Relaxed point defects in Cu2InAlTe4 (I-4)

Each is one defect in a periodic cell, named by the atoms that it adds and removes. Nearby atoms may have rearranged, and its site needn't be the most stable one. Unless it was free, the lattice is the bulk crystal's, which may come from another functional.

Fe in place of one Cu atom (Al6Cu11FeIn6Te24, atomic moments summing to 2.8 μB), relaxed in r2SCAN+rVV10:
48
Lattice="3.0532 -9.1595 -6.0909 3.0532 9.1595 -6.0909 9.1595 -3.0532 6.0909" pbc="T T T"
Cu 6.118 -3.057 -9.132
Al 9.165 -0.005 -9.124
Cu 6.1 3.057 -9.133
Te 4.497 -4.445 -7.687
Te 7.707 -1.654 -7.672
Te 4.504 1.659 -7.675
In 6.109 -6.095 -6.1
Cu 9.162 -3.051 -6.088
In 6.099 -0.002 -6.086
Cu 9.15 3.046 -6.089
Cu 3.057 3.061 -6.095
Te 4.465 -7.698 -4.491
Te 7.761 -4.499 -4.506
Te 13.85 -4.512 -4.486
Te 4.445 -1.61 -4.502
Te 10.559 -1.602 -4.501
Te 7.757 1.602 -4.5
Te 4.455 4.504 -4.505
Cu 3.058 0.009 -3.055
Cu 9.146 6.098 -3.05
Cu 9.152 -6.105 -3.045
Al 6.108 -3.055 -3.05
Al 12.201 -3.048 -3.03
Cu 9.16 -0.001 -3.044
Al 6.105 3.054 -3.048
Te 10.756 -10.8 -1.621
Te 7.55 -7.497 -1.587
Te 4.663 -4.715 -1.596
Te 10.753 -4.709 -1.586
Te 1.46 -1.414 -1.613
Te 7.55 -1.396 -1.589
Te 4.656 1.4 -1.592
Te 10.763 1.398 -1.594
Te 7.55 4.709 -1.588
In 9.154 -9.162 -0.015
Cu 12.206 -6.11 -0.001
In 3.061 -3.063 -0.016
In 9.152 -3.051 -0.002
Cu 6.096 -0.006 0.002
In 9.152 3.046 -0.004
Te 10.812 -7.561 1.581
Te 7.494 -4.658 1.579
Te 4.699 -1.453 1.588
Te 10.817 -1.446 1.574
Te 7.492 1.453 1.58
Al 9.151 -6.117 3.024
Al 9.164 0.014 3.016
Fe 9.156 -3.055 6.082

Fe in place of one Cu atom (Al6Cu11FeIn6Te24, charge +2, atomic moments summing to 2.9 μB), relaxed in r2SCAN+rVV10:
48
Lattice="3.0532 -9.1595 -6.0909 3.0532 9.1595 -6.0909 9.1595 -3.0532 6.0909" pbc="T T T"
Cu 6.102 -3.061 -9.144
Al 9.195 -0.039 -9.095
Te 4.505 -4.443 -7.686
Te 7.701 -1.68 -7.682
Te 4.474 1.617 -7.661
In 6.135 -6.072 -6.111
Cu 9.161 -3.062 -6.098
Cu 3.068 -3.038 -6.108
In 6.148 -0.021 -6.055
In 12.2 -0.049 -6.106
Cu 9.158 3.036 -6.091
In 6.07 6.121 -6.048
Te 4.5 -7.753 -4.526
Te 7.783 -4.504 -4.502
Te 13.876 -4.512 -4.513
Te 4.442 -1.592 -4.512
Te 10.54 -1.612 -4.503
Te 7.766 1.617 -4.493
Te 4.435 4.487 -4.497
Fe 3.041 -6.112 -3.069
Al 12.189 -3.091 -3.066
Al 6.134 -3.023 -3.068
Cu 3.052 0.007 -3.055
Cu 9.154 0 -3.053
Cu 9.154 6.1 -3.051
Cu 9.155 -6.123 -3.044
Al 6.102 3.056 -3.022
Al 12.169 3.086 -3.007
Te 10.771 -10.828 -1.611
Te 7.568 -7.502 -1.577
Te 4.681 -4.672 -1.58
Te 10.748 -4.724 -1.589
Te 1.461 -1.379 -1.593
Te 7.564 -1.384 -1.587
Te 4.647 1.386 -1.589
Te 10.743 1.391 -1.589
Te 7.564 4.718 -1.589
In 9.161 -3.049 0.006
Cu 6.109 0.004 -0.008
Cu 12.198 0.012 -0.005
In 9.145 3.047 0.011
Cu 12.195 6.093 -0.01
Te 10.772 -7.506 1.559
Te 7.49 -4.649 1.57
Te 4.729 -1.454 1.574
Te 10.825 -1.449 1.575
Te 7.495 1.443 1.586
Al 9.166 0.002 3.04

Nb in place of one Cu atom (Al6Cu11In6NbTe24, charge +2, atomic moments summing to 1.6 μB), loosely relaxed in r2SCAN+rVV10:
48
Lattice="3.0532 -9.1595 -6.0909 3.0532 9.1595 -6.0909 9.1595 -3.0532 6.0909" pbc="T T T"
Cu 6.093 -3.066 -9.133
Al 9.221 -0.075 -9.066
Te 4.486 -4.447 -7.685
Te 7.705 -1.7 -7.676
Te 4.421 1.546 -7.594
In 6.188 -6.038 -6.175
In 12.151 -0.081 -6.154
Cu 9.172 -3.07 -6.09
Cu 3.085 -3.016 -6.115
Cu 9.173 3.028 -6.068
In 6.192 -0.055 -6.022
In 6.023 6.157 -6.003
Te 4.583 -7.821 -4.616
Te 7.793 -4.514 -4.491
Te 13.878 -4.527 -4.521
Te 4.442 -1.592 -4.495
Te 10.531 -1.609 -4.494
Te 7.781 1.619 -4.483
Te 4.436 4.481 -4.471
Nb 3.037 -6.109 -3.106
Al 12.167 -3.127 -3.118
Al 6.17 -2.999 -3.106
Cu 9.162 -6.134 -3.036
Cu 3.066 0.022 -3.048
Cu 9.159 0.005 -3.038
Al 6.12 3.055 -3.026
Al 12.117 3.127 -2.969
Cu 9.146 6.103 -3.049
Te 10.765 -10.821 -1.621
Te 7.549 -7.494 -1.584
Te 10.75 -4.723 -1.59
Te 1.464 -1.373 -1.598
Te 7.564 -1.386 -1.581
Te 4.679 1.382 -1.594
Te 10.748 1.388 -1.577
Te 7.566 4.714 -1.586
Te 4.717 -4.605 -1.516
In 9.17 -3.043 -0.007
Cu 6.117 0.002 -0.002
Cu 12.187 0.03 0.03
In 9.133 3.04 0.004
Cu 12.166 6.08 -0.038
Te 10.67 -7.429 1.481
Te 7.482 -4.624 1.57
Te 4.736 -1.453 1.579
Te 10.822 -1.454 1.588
Te 7.492 1.441 1.593
Al 9.161 0.003 3.024

Nb in place of one Cu atom (Al6Cu11In6NbTe24, atomic moments summing to 2.8 μB), loosely relaxed in r2SCAN+rVV10:
48
Lattice="3.0532 -9.1595 -6.0909 3.0532 9.1595 -6.0909 9.1595 -3.0532 6.0909" pbc="T T T"
Nb 6.089 -0.049 -12.099
Cu 6.164 -3.133 -9.058
Al 9.189 -0.01 -9.095
Cu 6.065 3.122 -9.076
Te 4.493 -4.484 -7.656
Te 7.729 -1.661 -7.665
Te 4.511 1.661 -7.657
In 6.172 -6.073 -6.086
Cu 3.057 -3.06 -6.094
Cu 9.192 -3.034 -6.079
In 6.127 -0.001 -6.086
Cu 9.142 3.029 -6.103
Te 7.811 -4.462 -4.481
Te 4.476 -1.618 -4.526
Te 10.584 -1.593 -4.497
Te 7.769 1.605 -4.497
Te 4.457 4.506 -4.521
Te 4.558 -7.564 -4.368
Te 13.716 -4.684 -4.329
Cu 3.111 0.047 -3.136
Al 12.178 3.018 -3.113
Al 6.109 3.063 -3.058
Cu 9.08 6.076 -3.135
Cu 9.153 -6.098 -3.028
Al 6.126 -3.045 -3.045
Al 12.17 -3.036 -2.975
Cu 9.172 0 -3.044
Te 1.508 -1.432 -1.77
Te 7.567 -7.503 -1.568
Te 4.673 -4.692 -1.577
Te 7.553 -1.377 -1.587
Te 4.658 1.404 -1.613
Te 10.767 1.403 -1.595
Te 7.543 4.727 -1.602
Te 10.736 -4.708 -1.547
In 9.186 -9.179 -0.031
In 3.031 -3.042 -0.046
In 9.13 -3.044 0.009
Cu 6.077 -0.001 -0.018
Cu 12.215 0.017 -0.009
In 9.095 3.014 -0.033
Te 4.661 -1.434 1.549
Te 10.817 -7.569 1.561
Te 7.471 -4.671 1.556
Te 10.809 -1.426 1.558
Te 7.441 1.441 1.584
Al 9.16 0.034 2.996
Te 7.644 -1.652 4.344

Nb in place of one Cu atom (Al6Cu11In6NbTe24, charge -2, atomic moments summing to 2.7 μB), loosely relaxed in r2SCAN+rVV10:
48
Lattice="3.0532 -9.1595 -6.0909 3.0532 9.1595 -6.0909 9.1595 -3.0532 6.0909" pbc="T T T"
Al 9.159 -0.167 -9.167
Cu 6.048 -3.066 -9.122
Nb 6.099 2.839 -8.971
Te 7.673 -1.717 -7.658
Te 4.458 -4.467 -7.643
Te 4.038 1.547 -7.467
In 6.936 0.984 -7.029
In 6.15 -6.141 -6.143
Cu 9.097 -3.083 -6.063
In 6.136 6.057 -6.096
Cu 3.133 -2.964 -6.003
In 12.177 0.038 -6.041
Cu 9.203 3.011 -5.992
Te 4.539 -7.888 -4.67
Te 4.686 -1.406 -4.724
Te 7.706 -4.517 -4.476
Te 13.807 -4.496 -4.469
Te 10.497 -1.621 -4.527
Te 4.439 4.507 -4.478
Te 7.786 1.566 -4.389
Al 6.037 -2.916 -3.162
Cu 3.16 -0.133 -3.123
Al 6.115 3.035 -3.069
Cu 9.066 -6.151 -3.032
Al 12.072 -3.092 -3.017
Cu 9.219 -0.037 -2.982
Al 12.224 3.035 -3.01
Cu 9.137 6.076 -3.017
Te 7.472 -7.572 -1.612
Te 10.687 -4.819 -1.561
Te 1.5 -1.437 -1.607
Te 7.589 -1.419 -1.581
Te 4.694 1.356 -1.645
Te 7.498 4.718 -1.569
Te 10.698 -10.83 -1.536
Te 4.821 -4.617 -1.544
Te 10.732 1.434 -1.529
Cu 12.153 5.992 -0.068
In 9.164 -3.078 0.007
Cu 6.145 -0.005 -0.025
In 9.106 3.082 0.014
Cu 11.992 0.086 0.208
Te 10.826 -7.508 1.589
Te 7.53 -4.659 1.641
Te 4.778 -1.484 1.558
Te 7.475 1.445 1.61
Te 10.737 -1.501 1.717
Al 9.095 -0.018 3.11

Nb in place of one Cu atom (Al6Cu11In6NbTe24, charge -4), loosely relaxed in r2SCAN+rVV10:
48
Lattice="3.0532 -9.1595 -6.0909 3.0532 9.1595 -6.0909 9.1595 -3.0532 6.0909" pbc="T T T"
Cu 6.362 -3.108 -9.015
Al 9.209 0.003 -8.986
Cu 6.048 3.105 -8.871
Te 4.531 -4.391 -7.735
Te 4.405 1.63 -7.609
Te 7.838 -1.677 -7.515
Nb 3.29 -8.911 -6.075
Cu 3.039 -3.141 -6.064
In 6.137 0.041 -6.112
In 12.271 -0.034 -6.057
Cu 9.23 3.032 -6.02
Cu 9.263 -3.144 -5.923
In 11.163 -5.025 -4.989
Te 7.659 -4.723 -4.698
Te 4.587 -1.725 -4.567
Te 7.824 1.579 -4.477
Te 4.484 4.473 -4.542
Te 14.256 -4.518 -4.445
Te 10.616 -1.553 -4.372
Te 4.674 -7.461 -4.14
Cu 3.222 -0.014 -3.272
Cu 9.154 -6.146 -3.124
Al 6.301 -3.199 -3.141
Al 12.315 -3.228 -3.134
Al 6.168 3.105 -3.095
Al 12.162 2.961 -2.952
Cu 9.308 0.122 -2.908
Te 1.476 -1.275 -1.794
Te 10.788 -10.756 -1.715
Te 4.78 1.382 -1.723
Te 7.613 4.747 -1.716
Te 7.615 -1.446 -1.638
Te 7.629 -7.483 -1.493
Te 4.814 -4.714 -1.532
Te 10.756 -4.75 -1.527
Te 10.583 1.701 -1.368
In 2.113 2.027 -0.956
In 3.003 -3.033 -0.165
Cu 6.047 -0.128 -0.116
Cu 12.11 0.14 -0.085
In 9.176 -3.075 0.025
Te 7.449 1.329 1.437
Te 10.833 -1.394 1.536
Te 7.525 -4.641 1.639
Te 4.6 -1.399 1.554
Te 10.845 -7.579 1.697
Cu 6.089 -2.949 2.934
Al 9.161 0.15 2.934

Nb in place of one Cu atom (Al6Cu11In6NbTe24, charge -3, atomic moments summing to 2.2 μB), loosely relaxed in r2SCAN+rVV10:
48
Lattice="3.0532 -9.1595 -6.0909 3.0532 9.1595 -6.0909 9.1595 -3.0532 6.0909" pbc="T T T"
Cu 5.969 -2.935 -8.984
Nb 6.089 3.064 -8.787
Te 4.425 -4.472 -7.599
Te 7.692 -1.591 -7.635
Te 4.07 1.494 -7.451
In 7.075 1.128 -7.013
In 5.279 4.994 -6.893
In 6.129 -6.149 -6.107
Cu 9.176 -3.008 -6.123
Cu 3.127 -2.906 -6.004
Cu 9.276 2.915 -6.001
Te 4.714 -1.393 -4.711
Te 7.801 -4.493 -4.582
Te 4.502 -7.782 -4.513
Te 13.792 -4.45 -4.46
Te 10.514 -1.541 -4.527
Te 7.781 1.604 -4.31
Te 4.354 4.55 -4.247
Al 6.219 -9.423 -3.196
Al 6.161 -2.897 -3.211
Cu 9.084 -6.148 -3.083
Cu 3.182 -0.169 -3.062
Al 12.044 -3.063 -3.024
Al 6.083 3.065 -2.992
Cu 9.287 0.041 -2.929
Te 7.52 -7.623 -1.661
Te 10.707 -10.852 -1.567
Te 10.67 -4.795 -1.578
Te 7.635 -1.354 -1.584
Te 4.697 1.338 -1.565
Te 7.57 4.75 -1.587
Te 5.125 -4.513 -1.528
Te 1.562 -1.424 -1.463
Te 10.812 1.496 -1.481
In 9.186 -9.118 0.01
In 9.127 -3.069 0.003
In 9.092 3.079 0.044
Cu 12.201 6.081 -0.002
Cu 6.064 -0.133 0.061
Cu 12.033 0.065 0.287
Te 4.543 -1.726 1.333
Te 10.813 -7.439 1.568
Te 7.518 -4.663 1.633
Te 7.466 1.383 1.596
Te 10.739 -1.556 1.739
Cu 6.044 -2.992 2.96
Al 9.217 -5.973 3.121
Al 9.111 -0.033 3.106

Nb in place of one Cu atom (Al6Cu11In6NbTe24, charge -1, atomic moments summing to 2.2 μB), loosely relaxed in r2SCAN+rVV10:
48
Lattice="3.0532 -9.1595 -6.0909 3.0532 9.1595 -6.0909 9.1595 -3.0532 6.0909" pbc="T T T"
Al 9.196 -0.194 -9.155
Cu 6.04 -3.049 -9.129
Nb 5.993 2.826 -8.865
Te 4.458 -4.455 -7.651
Te 7.665 -1.702 -7.664
Te 4.011 1.371 -7.451
In 6.961 0.979 -6.974
In 6.138 -6.118 -6.149
Cu 9.088 -3.093 -6.082
In 6.124 6.074 -6.089
Cu 3.136 -2.947 -6.015
In 12.184 0.008 -6.038
Cu 9.198 2.998 -5.988
Te 4.674 -1.401 -4.712
Te 4.549 -7.812 -4.568
Te 7.707 -4.522 -4.486
Te 13.797 -4.502 -4.498
Te 10.469 -1.617 -4.544
Te 4.438 4.518 -4.479
Te 7.782 1.576 -4.354
Al 6.044 -2.909 -3.18
Al 12.006 -3.154 -3.084
Cu 3.148 -0.115 -3.124
Cu 9.058 -6.168 -3.05
Cu 9.216 -0.046 -2.978
Al 6.099 3.049 -3.049
Al 12.225 3.074 -2.991
Cu 9.166 6.069 -3.014
Te 7.494 -7.587 -1.597
Te 10.664 -4.842 -1.569
Te 4.829 -4.614 -1.553
Te 1.499 -1.39 -1.575
Te 7.58 -1.422 -1.589
Te 4.669 1.365 -1.623
Te 10.755 1.424 -1.553
Te 7.51 4.723 -1.577
Te 10.726 -10.811 -1.548
In 9.176 -3.064 -0.006
Cu 6.142 -0.005 -0.037
In 9.108 3.058 -0.012
Cu 12.186 6.064 -0.007
Cu 12.068 0.072 0.141
Te 4.791 -1.506 1.538
Te 10.818 -7.496 1.581
Te 7.546 -4.655 1.623
Te 7.476 1.438 1.597
Te 10.767 -1.483 1.684
Al 9.118 -0.007 3.083

Nb in place of one Cu atom (Al6Cu11In6NbTe24, charge +1, atomic moments summing to 2.3 μB), loosely relaxed in r2SCAN+rVV10:
48
Lattice="3.0532 -9.1595 -6.0909 3.0532 9.1595 -6.0909 9.1595 -3.0532 6.0909" pbc="T T T"
Cu 6.096 -3.083 -9.156
Al 9.166 -0.045 -9.108
Nb 6.096 3.058 -8.9
Te 4.502 -4.461 -7.685
Te 7.696 -1.703 -7.698
Te 4.271 1.415 -7.6
In 6.13 -6.096 -6.117
Cu 9.167 -3.07 -6.111
Cu 3.089 -3.037 -6.112
In 6.147 -0.049 -6.072
In 12.186 -0.023 -6.111
Cu 9.184 3.045 -6.069
In 6.076 6.168 -6.041
Te 4.47 -7.77 -4.55
Te 7.78 -4.509 -4.518
Te 13.857 -4.544 -4.529
Te 4.452 -1.594 -4.503
Te 10.538 -1.62 -4.519
Te 7.768 1.612 -4.521
Te 4.458 4.487 -4.516
Cu 9.111 -6.151 -3.064
Al 12.086 -3.22 -3.125
Al 6.243 -2.914 -3.117
Cu 3.075 0.021 -3.054
Cu 9.203 0.038 -3.078
Al 6.117 3.05 -3.047
Te 10.747 -10.812 -1.61
Te 7.523 -7.515 -1.587
Te 10.687 -4.8 -1.575
Te 1.468 -1.359 -1.591
Te 7.633 -1.32 -1.581
Te 4.675 1.396 -1.597
Te 10.785 1.408 -1.603
Te 7.565 4.706 -1.603
Te 4.876 -4.47 -1.505
In 9.173 -3.043 -0.015
Cu 6.118 0.007 -0.009
Cu 12.182 0.015 0.021
In 9.141 3.024 -0.024
Cu 12.154 6.083 -0.031
Te 10.774 -7.489 1.545
Te 7.51 -4.63 1.583
Te 10.807 -1.451 1.599
Te 4.726 -1.427 1.587
Te 7.496 1.446 1.586
Cu 6.093 -3.051 3.031
Al 9.15 0.002 3.04
Al 9.139 -6.046 3.079

Nb in place of one Cu atom (Al6Cu11In6NbTe24, charge +3, atomic moments summing to 0.8 μB), relaxed in r2SCAN+rVV10:
48
Lattice="3.0532 -9.1595 -6.0909 3.0532 9.1595 -6.0909 9.1595 -3.0532 6.0909" pbc="T T T"
Cu 6.09 -3.078 -9.142
Al 9.222 -0.069 -9.063
Te 4.479 -4.441 -7.686
Te 7.702 -1.709 -7.693
Te 4.439 1.543 -7.621
In 6.189 -6.027 -6.188
In 12.156 -0.093 -6.157
Cu 9.174 -3.062 -6.096
Cu 3.082 -3.018 -6.111
Cu 9.167 3.023 -6.07
In 6.198 -0.059 -6.012
In 6.011 6.162 -5.981
Te 4.583 -7.8 -4.603
Te 7.808 -4.521 -4.503
Te 13.885 -4.522 -4.523
Te 4.439 -1.591 -4.5
Te 10.526 -1.605 -4.489
Te 7.784 1.628 -4.477
Te 4.426 4.466 -4.477
Nb 3.044 -6.085 -3.092
Al 12.16 -3.139 -3.117
Al 6.187 -2.988 -3.114
Cu 3.061 0.018 -3.05
Cu 9.144 6.1 -3.051
Cu 9.161 -6.138 -3.035
Cu 9.159 0.011 -3.038
Al 6.11 3.051 -3.017
Al 12.106 3.135 -2.955
Te 10.768 -10.832 -1.626
Te 7.557 -7.493 -1.577
Te 10.748 -4.732 -1.585
Te 1.468 -1.364 -1.592
Te 7.568 -1.375 -1.577
Te 4.671 1.375 -1.595
Te 10.741 1.385 -1.569
Te 7.567 4.717 -1.592
Te 4.727 -4.593 -1.526
In 9.167 -3.047 -0.008
Cu 6.113 0.004 0.002
Cu 12.191 0.017 0.008
In 9.127 3.045 0.02
Cu 12.169 6.088 -0.034
Te 10.659 -7.433 1.494
Te 7.475 -4.628 1.567
Te 4.737 -1.452 1.581
Te 10.832 -1.462 1.575
Te 7.49 1.433 1.599
Al 9.17 -0.005 3.026

Mn in place of one Cu atom (Al6Cu11In6MnTe24, charge +2, atomic moments summing to 3.7 μB), relaxed in r2SCAN+rVV10:
48
Lattice="3.0532 -9.1595 -6.0909 3.0532 9.1595 -6.0909 9.1595 -3.0532 6.0909" pbc="T T T"
Cu 6.095 -3.068 -9.146
Al 9.199 -0.045 -9.094
Te 4.502 -4.445 -7.684
Te 7.702 -1.69 -7.692
Te 4.429 1.571 -7.608
In 6.151 -6.073 -6.124
Cu 9.161 -3.064 -6.101
Cu 3.074 -3.023 -6.122
In 6.156 -0.037 -6.05
In 12.179 -0.046 -6.115
Cu 9.179 3.033 -6.073
In 6.065 6.142 -6.035
Te 4.539 -7.798 -4.584
Te 7.784 -4.503 -4.502
Te 13.874 -4.515 -4.515
Te 4.443 -1.6 -4.505
Te 10.536 -1.613 -4.505
Te 7.777 1.614 -4.499
Te 4.439 4.488 -4.497
Mn 3.05 -6.106 -3.063
Al 12.177 -3.103 -3.075
Al 6.148 -3.01 -3.067
Cu 3.057 0.011 -3.056
Cu 9.16 0.003 -3.052
Cu 9.151 -6.128 -3.048
Al 6.113 3.055 -3.03
Al 12.162 3.093 -3.006
Cu 9.15 6.102 -3.047
Te 10.757 -10.828 -1.603
Te 7.559 -7.5 -1.585
Te 10.737 -4.726 -1.598
Te 1.464 -1.383 -1.604
Te 7.575 -1.375 -1.583
Te 4.661 1.386 -1.601
Te 10.748 1.393 -1.591
Te 7.565 4.716 -1.589
Te 4.725 -4.62 -1.521
In 9.164 -3.049 0.009
Cu 6.109 0.005 -0.009
Cu 12.181 0.022 0.014
In 9.144 3.042 0.011
Cu 12.184 6.073 -0.033
Te 10.725 -7.465 1.509
Te 7.49 -4.639 1.581
Te 4.736 -1.449 1.581
Te 10.815 -1.446 1.59
Te 7.492 1.439 1.589
Al 9.155 -0.001 3.052

Mn in place of one Cu atom (Al6Cu11In6MnTe24, atomic moments summing to 3.8 μB), relaxed in r2SCAN+rVV10:
48
Lattice="3.0532 -9.1595 -6.0909 3.0532 9.1595 -6.0909 9.1595 -3.0532 6.0909" pbc="T T T"
Cu 6.134 -3.1 -9.089
Al 9.184 -0.018 -9.11
Cu 6.083 3.09 -9.111
Te 4.482 -4.454 -7.662
Te 7.712 -1.652 -7.664
Te 4.508 1.66 -7.668
In 6.138 -6.085 -6.11
Cu 9.174 -3.037 -6.08
In 6.109 0.002 -6.076
Cu 9.141 3.04 -6.069
Cu 3.067 3.068 -6.094
Te 7.774 -4.487 -4.513
Te 4.458 -1.615 -4.503
Te 10.565 -1.587 -4.495
Te 7.758 1.6 -4.485
Te 4.458 4.497 -4.493
Te 4.503 -7.648 -4.436
Te 13.806 -4.571 -4.414
Cu 3.09 0.033 -3.083
Cu 9.115 6.078 -3.087
Cu 9.148 -6.095 -3.047
Al 6.118 -3.062 -3.046
Al 12.175 -3.023 -3.012
Cu 9.164 0.002 -3.034
Al 6.102 3.056 -3.042
Te 1.449 -1.39 -1.691
Te 7.515 -7.459 -1.6
Te 4.704 -4.739 -1.603
Te 10.753 -4.712 -1.58
Te 7.552 -1.395 -1.588
Te 4.671 1.388 -1.583
Te 10.77 1.398 -1.59
Te 7.548 4.716 -1.584
In 9.149 -9.148 -0.065
In 3.045 -3.076 -0.071
Cu 12.196 -6.106 0.015
In 9.151 -3.05 -0.004
Cu 6.1 -0.02 0.017
In 9.127 3.023 -0.016
Mn 12.205 6.099 -0.002
Te 10.799 -7.557 1.588
Te 7.49 -4.658 1.563
Te 4.678 -1.46 1.582
Te 10.825 -1.442 1.556
Te 7.486 1.443 1.601
Al 9.129 -6.121 3.002
Al 9.187 0.012 3.007
Te 7.702 -1.661 4.398

Mn in place of one Cu atom (Al6Cu11In6MnTe24, charge -2, atomic moments summing to 3.7 μB), relaxed in r2SCAN+rVV10:
48
Lattice="3.0532 -9.1595 -6.0909 3.0532 9.1595 -6.0909 9.1595 -3.0532 6.0909" pbc="T T T"
Al 9.161 0.006 -9.121
Cu 6.07 3.093 -9.096
Cu 6.146 -3.115 -9.048
Te 4.467 -4.47 -7.658
Te 7.732 -1.651 -7.647
Te 4.499 1.667 -7.645
Cu 3.055 -3.065 -6.055
Mn 15.217 -3.088 -6.061
Cu 9.231 -3.011 -6.105
In 6.106 -0.008 -6.072
In 6.12 -6.117 -6.013
Cu 9.125 3.02 -6.029
Te 7.85 -4.421 -4.527
Te 4.474 -1.636 -4.486
Te 10.593 -1.597 -4.479
Te 7.748 1.589 -4.469
Te 4.444 4.484 -4.473
Te 4.389 -7.728 -4.413
Te 13.857 -4.534 -4.356
Cu 9.158 -6.065 -3.052
Cu 3.109 0.063 -3.115
Cu 9.09 6.07 -3.114
Al 6.168 -3.08 -3.049
Al 12.172 -3.025 -2.993
Cu 9.172 -0.014 -3.028
Al 6.075 3.046 -3.035
Te 1.382 -1.284 -1.752
Te 7.423 -7.367 -1.667
Te 4.793 -4.804 -1.655
Te 10.781 -4.733 -1.558
Te 7.544 -1.385 -1.571
Te 4.685 1.374 -1.579
Te 10.771 1.421 -1.604
Te 7.544 4.699 -1.606
In 9.16 -9.13 -0.188
In 3.023 -3.085 -0.189
In 9.157 -3.054 0.003
Cu 6.087 -0.027 0.031
Cu 12.223 0.053 -0.022
In 9.129 3.037 0.062
Te 10.847 -1.405 1.529
Te 10.803 -7.531 1.619
Te 7.471 -4.676 1.551
Te 4.643 -1.446 1.585
Te 7.45 1.398 1.638
Al 9.134 -6.098 3.003
Al 9.193 -0.003 3.012
Te 7.777 -1.753 4.329

Mn in place of one Cu atom (Al6Cu11In6MnTe24, charge -4, atomic moments summing to 2.5 μB), loosely relaxed in r2SCAN+rVV10:
48
Lattice="3.0532 -9.1595 -6.0909 3.0532 9.1595 -6.0909 9.1595 -3.0532 6.0909" pbc="T T T"
Cu 6.003 3.057 -9.094
Cu 6.066 -3.157 -9.043
Te 7.719 -1.668 -7.738
Te 4.451 1.638 -7.629
Te 4.583 -4.571 -7.493
Cu 9.317 -2.832 -6.153
Cu 9.08 3.005 -6.054
Cu 3.08 3.107 -6.073
Cu 3.15 -3.071 -6.001
In 6.139 -0.014 -6.04
In 6.224 -6.187 -5.689
Te 10.739 -1.427 -4.595
Te 4.141 -7.86 -4.451
Te 8.005 -4.235 -4.505
Te 4.464 4.532 -4.503
Te 13.566 -4.788 -4.373
Te 4.469 -1.616 -4.374
Te 7.778 1.657 -4.4
Al 6.004 -9.183 -3.172
Al 12.128 -3.011 -3.05
Cu 9.163 -5.978 -2.998
Al 6.243 -3.013 -3.034
Cu 9.263 0.015 -3.048
Cu 3.147 0.127 -3.01
Al 6.092 3.133 -3.022
Te 7.223 -7.291 -1.876
Te 4.822 -4.822 -1.758
Te 1.393 -1.289 -1.717
Te 7.542 4.846 -1.684
Te 7.613 -1.32 -1.558
Te 10.867 1.434 -1.611
Te 10.853 -4.74 -1.515
Te 4.747 1.48 -1.52
In 9.233 -8.942 -0.491
In 3.034 -3.157 -0.303
In 8.822 2.786 -0.092
In 9.222 -3.03 0.05
Cu 6.144 0.016 0.054
Mn 11.999 5.802 0.1
Te 4.59 -1.449 1.449
Te 7.483 -4.733 1.513
Te 10.823 -7.529 1.597
Te 10.887 -1.35 1.637
Te 7.382 1.268 1.933
Cu 6.052 -3.049 2.828
Al 9.18 -6.106 2.983
Al 9.226 -0.058 3.203
Te 7.783 -1.919 4.343

Mn in place of one Cu atom (Al6Cu11In6MnTe24, charge -1, atomic moments summing to 3.1 μB), relaxed in r2SCAN+rVV10:
48
Lattice="3.0532 -9.1595 -6.0909 3.0532 9.1595 -6.0909 9.1595 -3.0532 6.0909" pbc="T T T"
Cu 6.144 -3.094 -9.085
Al 9.162 -0.01 -9.116
Cu 6.079 3.092 -9.098
Te 4.475 -4.457 -7.685
Te 7.723 -1.657 -7.651
Te 4.499 1.671 -7.652
In 6.121 -6.104 -6.063
Cu 3.052 -3.065 -6.081
Cu 9.203 -3.027 -6.088
In 6.107 -0.001 -6.08
Cu 9.138 3.037 -6.057
Te 7.81 -4.456 -4.507
Te 4.464 -1.628 -4.504
Te 10.587 -1.594 -4.492
Te 7.759 1.598 -4.486
Te 4.445 4.49 -4.497
Te 4.43 -7.699 -4.419
Te 13.873 -4.515 -4.398
Al 6.141 -3.064 -3.05
Cu 3.093 0.037 -3.099
Al 12.181 3.037 -3.084
Cu 9.106 6.08 -3.093
Cu 9.146 -6.09 -3.041
Al 12.198 -3.026 -3.011
Cu 9.172 -0.006 -3.039
Al 6.095 3.056 -3.05
Te 1.445 -1.377 -1.707
Te 7.488 -7.445 -1.612
Te 4.724 -4.745 -1.611
Te 10.775 -4.72 -1.582
Te 7.55 -1.386 -1.584
Te 4.679 1.388 -1.604
Te 10.767 1.406 -1.598
Te 7.535 4.711 -1.604
In 9.158 -9.138 -0.085
In 3.04 -3.078 -0.085
In 9.156 -3.058 -0.018
Cu 6.081 -0.021 0.002
Cu 12.208 0.025 -0.007
In 9.127 3.043 0.047
Mn 12.208 6.091 0
Te 10.809 -7.544 1.596
Te 7.487 -4.66 1.561
Te 4.666 -1.449 1.579
Te 10.818 -1.436 1.551
Te 7.443 1.403 1.621
Al 9.171 0.008 3.009
Te 7.712 -1.685 4.394
